Relaxed crystal structures

KAgF3 (P21/c), relaxed in r2SCAN:
{"group": "P2_1/n", "cell": {"a": 6.037, "b": 6.071, "c": 8.702, "beta": 89.23}, "sites": [["K", "4e", 0.5079, 0.9655, 0.2517], ["Ag", "2a", 0, 0, 0], ["Ag", "2d", 0, 0, 0.5], ["F", "4e", 0.0638, 0.0147, 0.2648], ["F", "4e", 0.7249, 0.2077, 0.0346], ["F", "4e", 0.2044, 0.2759, 0.9666]]}

K2NaPdF6 (I4/mmm), relaxed in r2SCAN:
{"group": "I4/mmm", "cell": {"a": 5.857, "c": 8.699}, "sites": [["K", "4d", 0, 0.5, 0.25], ["Na", "2b", 0, 0, 0.5], ["Pd", "2a", 0, 0, 0], ["F", "4e", 0, 0, 0.2484], ["F", "8h", 0.2359, 0.2359, 0]]}

K2AgCuF6 (P4/mbm), relaxed in r2SCAN:
{"group": "P4/mbm", "cell": {"a": 5.778, "c": 8.69}, "sites": [["K", "4f", 0, 0.5, 0.2688], ["Ag", "2a", 0, 0, 0], ["Cu", "2b", 0, 0, 0.5], ["F", "4e", 0, 0, 0.2843], ["F", "4g", 0.1826, 0.6826, 0], ["F", "4h", 0.251, 0.751, 0.5]]}
